Relaxed surfaces of Sc3Hf4N8 (C2/m)

Miller indices refer to the conventional cell with roughly a = 9.0 Å, b = 9.0 Å, c = 6.4 Å, beta = 134.6°. A slab's termination, or an adsorbate's site, needn't be the most stable one. Unless it was free, the lattice is the bulk crystal's, which may come from another functional.

A (001) slab (8 Hf, 16 N and 6 Sc atoms), relaxed in RPBE with the first 15 atoms held:
30
Lattice="6.4067 0 0 -0.0479 6.4065 0 0 0 21.9966" pbc="T T F"
N 6.341 3.335 6.333
N 6.295 6.343 6.346
N 3.288 6.365 6.333
Hf 4.804 1.548 6.377
N 3.26 3.284 6.374
Hf 1.512 4.815 6.377
Hf 4.758 4.794 6.362
N 4.745 4.781 8.45
Sc 0 0 8.561
Sc 3.203 0 8.561
N 4.784 1.611 8.561
Sc -0.024 3.203 8.561
Hf 3.179 3.203 8.561
N 1.575 4.796 8.561
N 1.614 1.626 8.672
Hf 1.596 1.608 10.838
N 0.044 0.044 10.923
N 3.144 0.068 10.89
Hf 4.787 1.617 10.856
N 0.045 3.144 10.89
N 3.139 3.163 10.877
Hf 1.581 4.799 10.856
N 4.814 1.593 13.047
N 1.557 4.826 13.047
Hf 6.308 6.356 13.023
Sc 6.372 3.221 13.077
Sc 3.249 3.273 13.057
Sc 3.173 6.396 13.077
N 1.563 1.574 13.163
N 4.806 4.842 13.423

A (001) slab (8 Hf, 16 N and 6 Sc atoms), relaxed in RPBE with the first 15 atoms held:
30
Lattice="6.4067 0 0 -0.0479 6.4065 0 0 0 21.9966" pbc="T T F"
N 4.802 4.838 6.108
N 1.561 1.572 6.362
Sc 6.367 3.22 6.442
Sc 3.172 6.391 6.442
N 4.813 1.587 6.462
Sc 3.25 3.274 6.477
N 1.551 4.824 6.462
Hf 6.301 6.349 6.499
N 0.049 0.049 8.625
N 3.142 0.064 8.648
Hf 1.591 1.603 8.648
Hf 4.795 1.603 8.648
N 0.04 3.143 8.648
Hf 1.567 4.807 8.648
N 3.134 3.158 8.672
N 1.602 1.614 10.78
Sc 6.356 6.404 10.949
N 4.784 1.597 11.006
Hf 3.159 3.183 10.989
Sc 6.381 3.193 10.96
N 1.561 4.796 11.006
Sc 3.145 6.405 10.96
N 4.736 4.771 11.076
N 3.25 3.274 13.148
Hf 4.809 1.537 13.159
N 6.33 3.324 13.195
Hf 1.501 4.82 13.159
Hf 4.749 4.785 13.16
N 6.289 6.336 13.18
N 3.276 6.355 13.195

A (001) slab with N added as an adsorbate (8 Hf, 17 N and 6 Sc atoms), relaxed in RPBE with the first 15 atoms held:
31
Lattice="6.4067 0 0 -0.0479 6.4065 0 0 0 21.9966" pbc="T T F"
N 4.802 4.838 6.108
N 1.561 1.572 6.362
Sc 6.367 3.22 6.442
Sc 3.172 6.391 6.442
N 4.813 1.587 6.462
Sc 3.25 3.274 6.477
N 1.551 4.824 6.462
Hf 6.301 6.349 6.499
N 0.049 0.049 8.625
N 3.142 0.064 8.648
Hf 1.591 1.603 8.648
Hf 4.795 1.603 8.648
N 0.04 3.143 8.648
Hf 1.567 4.807 8.648
N 3.134 3.158 8.672
N 1.627 1.588 10.765
N 4.775 1.575 10.967
Hf 3.174 3.187 11.013
Sc 6.353 3.197 10.988
N 1.581 4.822 10.997
Sc 3.175 6.405 10.953
Sc 6.348 6.398 10.983
N 4.747 4.759 11.08
N 6.34 3.163 13.031
N 3.131 3.341 13.124
Hf 4.764 4.746 13.245
Hf 1.635 4.906 13.194
N 3.221 6.294 13.23
N 6.237 6.311 13.195
Hf 4.835 1.516 13.255
N 5.893 3.13 14.344

A (001) slab with N added as an adsorbate (8 Hf, 17 N and 6 Sc atoms), relaxed in RPBE with the first 15 atoms held:
31
Lattice="6.4067 0 0 -0.0479 6.4065 0 0 0 21.9966" pbc="T T F"
N 4.802 4.838 6.108
N 1.561 1.572 6.362
Sc 6.367 3.22 6.442
Sc 3.172 6.391 6.442
N 4.813 1.587 6.462
Sc 3.25 3.274 6.477
N 1.551 4.824 6.462
Hf 6.301 6.349 6.499
N 0.049 0.049 8.625
N 3.142 0.064 8.648
Hf 1.591 1.603 8.648
Hf 4.795 1.603 8.648
N 0.04 3.143 8.648
Hf 1.567 4.807 8.648
N 3.134 3.158 8.672
N 1.631 1.643 10.764
Sc 6.322 6.37 10.948
Sc 3.186 0.004 10.997
N 4.765 1.612 10.992
Sc -0.02 3.186 10.997
Hf 3.174 3.198 11.007
N 1.576 4.777 10.992
N 4.737 4.773 11.068
N 0.028 0.028 12.951
Hf 4.78 1.555 13.248
N 3.263 3.288 13.187
N 6.328 3.316 13.186
Hf 1.519 4.791 13.248
Hf 4.769 4.805 13.217
N 3.269 6.353 13.186
N 6.191 6.238 14.295

A (010) slab (8 Hf, 16 N and 6 Sc atoms), relaxed in RPBE with the first 15 atoms held:
30
Lattice="6.423 0 0 -0.0867 6.4288 0 0 0 21.909" pbc="T T F"
Hf 0 0 6.333
Hf 3.212 0 6.322
N 1.655 1.476 6.318
Sc 3.168 3.214 6.297
N 4.681 4.953 6.318
N 4.746 1.503 6.403
N 1.591 4.926 6.403
N 3.212 0 8.435
N 0 0 8.511
Sc 1.584 1.607 8.524
Hf 4.796 1.607 8.524
N 3.168 3.214 8.536
Hf 1.541 4.822 8.524
Sc 4.752 4.822 8.524
N -0.043 3.214 8.612
Sc 0 0 10.811
Hf -0.043 3.214 10.788
Hf 3.168 3.214 10.818
N 1.526 1.712 10.863
N 4.824 1.66 10.884
N 4.811 4.717 10.863
N 1.513 4.769 10.884
N 0 0 13.043
Hf 4.74 1.527 12.968
Sc 1.578 1.609 13.015
N 3.168 3.214 13.033
Sc 4.758 4.82 13.015
Hf 1.596 4.902 12.968
N -0.043 3.214 13.127
N 3.212 0 13.343

A (010) slab with N added as an adsorbate (8 Hf, 17 N and 6 Sc atoms), relaxed in RPBE with the first 15 atoms held:
31
Lattice="6.423 0 0 -0.0867 6.4288 0 0 0 21.909" pbc="T T F"
N 3.212 0 6.126
N -0.043 3.214 6.329
N 0 0 6.4
Sc 1.579 1.607 6.434
N 3.168 3.214 6.405
Sc 4.757 4.822 6.434
Hf 4.732 1.523 6.497
Hf 1.604 4.906 6.497
Sc 0 0 8.612
N 1.529 1.709 8.612
N 4.826 1.671 8.612
Hf -0.043 3.214 8.612
Hf 3.168 3.214 8.612
N 4.807 4.719 8.612
N 1.511 4.758 8.612
N 6.357 3.236 10.739
N 3.191 3.232 10.906
Sc 4.756 4.826 10.948
N 6.318 6.423 10.944
N 3.21 0.004 11.025
Sc 1.581 1.608 10.958
Hf 4.793 1.603 10.998
Hf 1.551 4.848 10.977
N 1.563 1.584 13.003
N 1.602 4.889 13.047
N 4.716 1.51 13.082
Sc 3.246 3.272 13.227
N 4.64 4.946 13.211
Hf 3.115 6.423 13.222
Hf 6.335 6.388 13.227
N 1.556 1.147 14.3

A (010) slab (8 Hf, 16 N and 6 Sc atoms), relaxed in RPBE with the first 15 atoms held:
30
Lattice="6.423 0 0 -0.0867 6.4288 0 0 0 21.909" pbc="T T F"
N 3.212 0 6.126
N -0.043 3.214 6.329
N 0 0 6.4
Sc 1.579 1.607 6.434
N 3.168 3.214 6.405
Sc 4.757 4.822 6.434
Hf 4.732 1.523 6.497
Hf 1.604 4.906 6.497
Sc 0 0 8.612
N 1.529 1.709 8.612
N 4.826 1.671 8.612
Hf -0.043 3.214 8.612
Hf 3.168 3.214 8.612
N 4.807 4.719 8.612
N 1.511 4.758 8.612
N -0.044 3.215 10.747
Sc 1.579 1.621 10.95
N 3.168 3.216 10.933
Hf 1.547 4.814 10.947
Sc 4.758 4.81 10.947
N 0 -0.001 10.978
N 3.212 0.003 11.017
Hf 4.789 1.617 10.951
Hf 0.007 0.001 13.128
Hf 3.213 0.004 13.136
N 1.646 1.469 13.145
N 4.744 1.503 13.058
N 1.593 4.918 13.057
N 4.671 4.941 13.142
Sc 3.173 3.231 13.169

A (20-1) slab (8 Hf, 16 N and 6 Sc atoms), relaxed in RPBE with the first 15 atoms held:
30
Lattice="6.4501 0 0 -0.0388 6.4499 0 0 0 21.8704" pbc="T T F"
Sc 1.604 1.611 9.823
N 0.044 3.286 9.823
N 3.128 3.302 9.789
Hf 1.585 4.836 9.823
Sc 4.81 4.836 9.823
N 3.126 6.386 9.823
N 0.042 6.37 9.857
N 1.57 4.851 12.013
N 1.597 1.6 12.08
N 4.848 1.593 12.146
Hf -0.016 3.222 12.08
Sc 3.209 3.222 12.08
N 4.821 4.843 12.08
Hf -0.036 6.447 12.08
Hf 3.189 6.447 12.08
N 4.802 1.638 7.382
N 1.609 4.812 7.541
N 1.622 1.625 7.605
N 4.796 4.819 7.605
Sc 6.433 0.017 7.694
Hf 3.282 0.053 7.728
Hf 3.225 3.205 7.714
Hf 6.378 3.168 7.728
N 3.322 0.09 14.167
N 6.352 0.098 14.193
N 3.319 3.113 14.223
N 6.341 3.128 14.167
Sc 1.627 1.642 14.312
Hf 4.832 1.608 14.277
Sc 4.779 4.813 14.312

A (20-1) slab (8 Hf, 16 N and 6 Sc atoms), relaxed in RPBE with the first 15 atoms held:
30
Lattice="6.4501 0 0 -0.0388 6.4499 0 0 0 21.8704" pbc="T T F"
N 4.802 1.638 6.132
N 1.609 4.812 6.291
Sc 6.433 0.017 6.444
N 1.622 1.625 6.355
N 4.796 4.819 6.355
Hf 3.282 0.053 6.478
Hf 3.225 3.205 6.464
Hf 6.378 3.168 6.478
N 3.128 3.302 8.539
Sc 1.604 1.611 8.573
N 0.044 3.286 8.573
Hf 1.585 4.836 8.573
Sc 4.81 4.836 8.573
N 0.042 6.37 8.607
N 3.126 6.386 8.573
N 1.578 4.843 10.717
N 1.605 1.597 10.888
Hf -0.009 3.217 10.935
Sc 3.211 3.22 10.938
N 4.824 4.835 10.888
Hf -0.02 6.432 10.944
Hf 3.194 6.44 10.935
N 4.855 1.586 10.964
N 3.326 0.082 13.002
N 6.362 0.088 13.028
N 6.349 3.124 13.002
Sc 1.638 1.637 13.139
Hf 4.839 1.601 13.107
N 3.324 3.107 13.059
Sc 4.784 4.802 13.139

A (20-1) slab (8 Hf, 16 N and 6 Sc atoms), relaxed in RPBE with the first 15 atoms held:
30
Lattice="6.4501 0 0 -0.0388 6.4499 0 0 0 21.8704" pbc="T T F"
Sc 1.627 1.642 6.309
Hf 4.832 1.608 6.344
Sc 4.779 4.813 6.309
N 6.352 0.098 6.427
N 3.319 3.113 6.398
N 3.322 0.09 6.454
N 6.341 3.128 6.454
N 1.597 1.6 8.541
N 4.848 1.593 8.474
Hf -0.016 3.222 8.541
Sc 3.209 3.222 8.541
N 4.821 4.843 8.541
Hf -0.036 6.447 8.541
Hf 3.189 6.447 8.541
N 1.57 4.851 8.607
Sc 1.59 1.6 10.824
Hf 1.577 4.844 10.8
Sc 4.82 4.851 10.824
N 0.041 3.283 10.925
N 3.131 3.299 10.938
N 0.044 6.368 10.876
N 3.129 6.389 10.925
Hf 3.273 0.048 12.978
Sc 6.434 0.016 13.005
Hf 3.22 3.211 12.978
Hf 6.383 3.177 12.978
N 1.616 1.627 13.074
N 4.794 4.824 13.074
N 1.605 4.816 13.151
N 4.798 1.642 13.332

A (20-1) slab with N added as an adsorbate (8 Hf, 17 N and 6 Sc atoms), relaxed in RPBE with the first 15 atoms held:
31
Lattice="6.4501 0 0 -0.0388 6.4499 0 0 0 21.8704" pbc="T T F"
N 4.802 1.638 6.132
N 1.609 4.812 6.291
Sc 6.433 0.017 6.444
N 1.622 1.625 6.355
N 4.796 4.819 6.355
Hf 3.282 0.053 6.478
Hf 3.225 3.205 6.464
Hf 6.378 3.168 6.478
N 3.128 3.302 8.539
Sc 1.604 1.611 8.573
N 0.044 3.286 8.573
Hf 1.585 4.836 8.573
Sc 4.81 4.836 8.573
N 0.042 6.37 8.607
N 3.126 6.386 8.573
N 1.56 4.861 10.708
N 1.591 1.582 10.858
Sc 3.225 3.206 10.883
N 4.838 4.849 10.858
Hf 3.24 0 10.975
N 4.861 1.58 10.964
Hf -0.019 3.21 10.975
Hf -0.023 6.434 10.971
N 3.214 3.217 12.907
N 3.316 0.099 13.021
N 6.334 3.133 13.021
N 6.348 0.101 13.094
Sc 1.643 1.606 13.231
Hf 4.858 1.582 13.163
Sc 4.815 4.797 13.231
N 3.395 3.04 14.211

A (20-1) slab with N added as an adsorbate (8 Hf, 17 N and 6 Sc atoms), relaxed in RPBE with the first 15 atoms held:
31
Lattice="6.4501 0 0 -0.0388 6.4499 0 0 0 21.8704" pbc="T T F"
N 4.802 1.638 6.132
N 1.609 4.812 6.291
Sc 6.433 0.017 6.444
N 1.622 1.625 6.355
N 4.796 4.819 6.355
Hf 3.282 0.053 6.478
Hf 3.225 3.205 6.464
Hf 6.378 3.168 6.478
N 3.128 3.302 8.539
Sc 1.604 1.611 8.573
N 0.044 3.286 8.573
Hf 1.585 4.836 8.573
Sc 4.81 4.836 8.573
N 0.042 6.37 8.607
N 3.126 6.386 8.573
N 1.596 4.82 10.706
N 1.621 1.608 10.856
N 4.809 4.82 10.864
Hf -0.028 6.44 10.904
N 4.85 1.583 10.964
Hf -0.019 3.199 10.97
Sc 3.207 3.212 10.97
Hf 3.202 6.447 10.981
N 0.039 0.006 12.944
N 3.363 0.056 13.021
N 6.353 3.126 13.009
N 3.357 3.103 13.14
Hf 4.828 1.611 13.168
Sc 1.607 1.658 13.237
Sc 4.734 4.777 13.219
N 6.391 0.281 14.232
